Relaxed crystal structures

RbAuTe (P63/mmc), relaxed in r2SCAN:
{"group": "P6_3/mmc", "cell": {"a": 4.735, "c": 10.461}, "sites": [["Rb", "2a", 0, 0, 0], ["Au", "2c", "1/3", "2/3", 0.25], ["Te", "2d", "1/3", "2/3", 0.75]]}

LuAsTe (P4/nmm), relaxed in r2SCAN:
{"group": "P4/nmm", "origin": 2, "cell": {"a": 4.003, "c": 8.987}, "sites": [["Lu", "2c", 0.25, 0.25, 0.2495], ["As", "2a", 0.75, 0.25, 0], ["Te", "2c", 0.25, 0.25, 0.6294]]}

GaZrTe (P4/nmm), relaxed in r2SCAN:
{"group": "P4/nmm", "origin": 2, "cell": {"a": 3.87, "c": 8.811}, "sites": [["Zr", "2c", 0.25, 0.25, 0.2546], ["Ga", "2a", 0.75, 0.25, 0], ["Te", "2c", 0.25, 0.25, 0.6271]]}
